Relaxed crystal structures

Sc3CoSi2 (Pnma), relaxed in r2SCAN:
{"group": "Pnma", "cell": {"a": 10.698, "b": 4.019, "c": 9.908}, "sites": [["Sc", "4c", 0.0516, 0.25, 0.1324], ["Sc", "4c", 0.2266, 0.25, 0.8058], ["Sc", "4c", 0.3668, 0.25, 0.0701], ["Co", "4c", 0.1223, 0.25, 0.3821], ["Si", "4c", 0.3112, 0.25, 0.5039], ["Si", "4c", 0.4868, 0.25, 0.8266]]}

Sc2CoGa (Fm-3m), relaxed in r2SCAN:
{"group": "Fm-3m", "cell": {"a": 6.533}, "sites": [["Sc", "8c", 0.25, 0.25, 0.25], ["Co", "4a", 0, 0, 0], ["Ga", "4b", 0.5, 0.5, 0.5]]}

Sc9Co3Ga4 (Pm-3m), relaxed in r2SCAN:
{"group": "Pm-3m", "cell": {"a": 6.651}, "sites": [["Sc", "1a", 0, 0, 0], ["Sc", "8g", 0.2594, 0.2594, 0.2594], ["Co", "3c", 0, 0.5, 0.5], ["Ga", "1b", 0.5, 0.5, 0.5], ["Ga", "3d", 0.5, 0, 0]]}

Sc17Co8Ga7 (Fm-3m), relaxed in r2SCAN:
{"group": "Fm-3m", "cell": {"a": 13.143}, "sites": [["Sc", "4a", 0, 0, 0], ["Sc", "32f", 0.1287, 0.1287, 0.1287], ["Sc", "32f", 0.3761, 0.3761, 0.3761], ["Co", "24e", 0.2436, 0, 0], ["Co", "8c", 0.25, 0.25, 0.25], ["Ga", "4b", 0.5, 0.5, 0.5], ["Ga", "24d", 0, 0.25, 0.25]]}

Sc9Co3Sn4 (Pm-3m), relaxed in r2SCAN:
{"group": "Pm-3m", "cell": {"a": 6.869}, "sites": [["Sc", "1a", 0, 0, 0], ["Sc", "8g", 0.2576, 0.2576, 0.2576], ["Co", "3c", 0, 0.5, 0.5], ["Sn", "1b", 0.5, 0.5, 0.5], ["Sn", "3d", 0.5, 0, 0]]}

Sc9Co4Ga3 (P4/mmm), relaxed in r2SCAN:
{"group": "P4/mmm", "cell": {"a": 4.524, "c": 14.015}, "sites": [["Sc", "1a", 0, 0, 0], ["Sc", "4i", 0, 0.5, 0.1552], ["Sc", "4i", 0, 0.5, 0.3725], ["Co", "2g", 0, 0, 0.26], ["Co", "2h", 0.5, 0.5, 0.2678], ["Ga", "1c", 0.5, 0.5, 0], ["Ga", "1b", 0, 0, 0.5], ["Ga", "1d", 0.5, 0.5, 0.5]]}

Sc9Co4Ga2Si (P4/mmm), relaxed in r2SCAN:
{"group": "P4/mmm", "cell": {"a": 4.51, "c": 13.965}, "sites": [["Sc", "1a", 0, 0, 0], ["Sc", "4i", 0, 0.5, 0.1533], ["Sc", "4i", 0, 0.5, 0.3717], ["Co", "2g", 0, 0, 0.2594], ["Co", "2h", 0.5, 0.5, 0.2663], ["Si", "1c", 0.5, 0.5, 0], ["Ga", "1b", 0, 0, 0.5], ["Ga", "1d", 0.5, 0.5, 0.5]]}

Sc9Co4Ga2Ge (P4/mmm), relaxed in r2SCAN:
{"group": "P4/mmm", "cell": {"a": 4.482, "c": 14.265}, "sites": [["Sc", "1a", 0, 0, 0], ["Sc", "4i", 0, 0.5, 0.1564], ["Sc", "4i", 0, 0.5, 0.3718], ["Co", "2g", 0, 0, 0.2606], ["Co", "2h", 0.5, 0.5, 0.2674], ["Ge", "1c", 0.5, 0.5, 0], ["Ga", "1b", 0, 0, 0.5], ["Ga", "1d", 0.5, 0.5, 0.5]]}

Sc18Co8Ga4GeSi (P4/mmm), relaxed in r2SCAN:
{"group": "P4/mmm", "cell": {"a": 6.339, "c": 14.217}, "sites": [["Sc", "2f", 0, 0.5, 0], ["Sc", "8r", 0.2493, 0.2493, 0.1553], ["Sc", "8r", 0.2501, 0.2501, 0.3714], ["Co", "4i", 0, 0.5, 0.2599], ["Co", "2g", 0, 0, 0.2668], ["Co", "2h", 0.5, 0.5, 0.2666], ["Ga", "1b", 0, 0, 0.5], ["Ga", "1d", 0.5, 0.5, 0.5], ["Ga", "2e", 0, 0.5, 0.5], ["Si", "1a", 0, 0, 0], ["Ge", "1c", 0.5, 0.5, 0]]}

Sc18Co8Ga4GeSi (P4/mmm), relaxed in r2SCAN:
{"group": "P4/mmm", "cell": {"a": 6.404, "c": 13.919}, "sites": [["Sc", "2f", 0, 0.5, 0], ["Sc", "8r", 0.2499, 0.2499, 0.1561], ["Sc", "8r", 0.2492, 0.2492, 0.3752], ["Co", "4i", 0, 0.5, 0.2627], ["Co", "2g", 0, 0, 0.2697], ["Co", "2h", 0.5, 0.5, 0.2688], ["Si", "1b", 0, 0, 0.5], ["Ge", "1d", 0.5, 0.5, 0.5], ["Ga", "2e", 0, 0.5, 0.5], ["Ga", "1a", 0, 0, 0], ["Ga", "1c", 0.5, 0.5, 0]]}
